Relaxed surfaces of CuAlSiSe4 (I-4)

Miller indices refer to the conventional cell with roughly a = 5.7 Å, c = 10.4 Å. A slab's termination, or an adsorbate's site, needn't be the most stable one. Unless it was free, the lattice is the bulk crystal's, which may come from another functional.

A (100) slab (4 Al, 4 Cu, 16 Se and 4 Si atoms), relaxed in r2SCAN+rVV10:
28
Lattice="5.5792 0 0 0 10.2578 0 0 0 25.281" pbc="T T F"
Se 4.155 6.372 6.898
Se 1.112 9.041 7.141
Si 5.32 7.599 8.251
Cu 3.031 5.581 8.773
Al 2.188 9.69 9.081
Se 1.391 1.56 9.749
Se 4.154 3.8 9.836
Se 1.207 6.585 9.797
Se 4.18 8.818 9.935
Cu 0.107 0.036 11.075
Al 5.558 5.159 11.242
Si 2.804 2.611 11.251
Se 4.181 1.328 12.537
Se 1.41 3.807 12.63
Se 4.188 6.457 12.744
Se 1.38 8.935 12.651
Al 2.811 0.03 14.039
Si 5.565 7.74 14.03
Cu 2.683 5.164 14.206
Se 4.188 3.69 15.346
Se 4.215 8.929 15.445
Se 1.582 1.456 15.484
Se 1.398 6.689 15.532
Al 0.602 4.562 16.2
Cu 5.337 0.452 16.508
Si 3.048 2.47 17.03
Se 1.677 3.912 18.14
Se 4.214 1.243 18.383

A (100) slab (6 Al, 6 Cu, 24 Se and 6 Si atoms), relaxed in r2SCAN+rVV10 with the first 18 atoms held:
42
Lattice="5.5792 0 0 0 10.2578 0 0 0 30.8602" pbc="T T F"
Se 4.171 1.374 12.632
Se 1.403 3.755 12.627
Se 4.198 6.503 12.649
Se 1.386 8.884 12.654
Al 2.79 0 14.035
Cu 2.79 5.129 14.035
Si 0 7.693 14.035
Se 1.408 1.374 15.439
Se 4.176 3.755 15.443
Se 1.381 6.503 15.421
Se 4.193 8.884 15.417
Cu 0 0 16.825
Si 2.79 2.564 16.825
Al 0 5.129 16.825
Se 4.171 1.374 18.211
Se 1.403 3.755 18.206
Se 4.198 6.503 18.228
Se 1.386 8.884 18.233
Se 4.209 6.371 6.911
Se 1.163 9.016 7.096
Si 5.396 7.583 8.261
Cu 3.087 5.548 8.772
Al 2.315 9.721 8.962
Se 1.399 1.476 9.795
Se 4.175 3.751 9.838
Se 1.264 6.555 9.798
Se 4.241 8.847 9.904
Cu 0.057 0.05 11.201
Al 0.003 5.135 11.228
Si 2.805 2.585 11.255
Al 2.786 0.006 19.632
Si 5.563 7.714 19.605
Cu 2.732 5.179 19.659
Se 4.128 3.719 20.956
Se 4.194 8.88 21.023
Se 1.525 1.426 21.062
Se 1.39 6.605 21.065
Al 0.474 4.592 21.898
Cu 5.282 0.419 22.088
Si 2.973 2.454 22.599
Se 1.627 3.887 23.764
Se 4.159 1.242 23.949
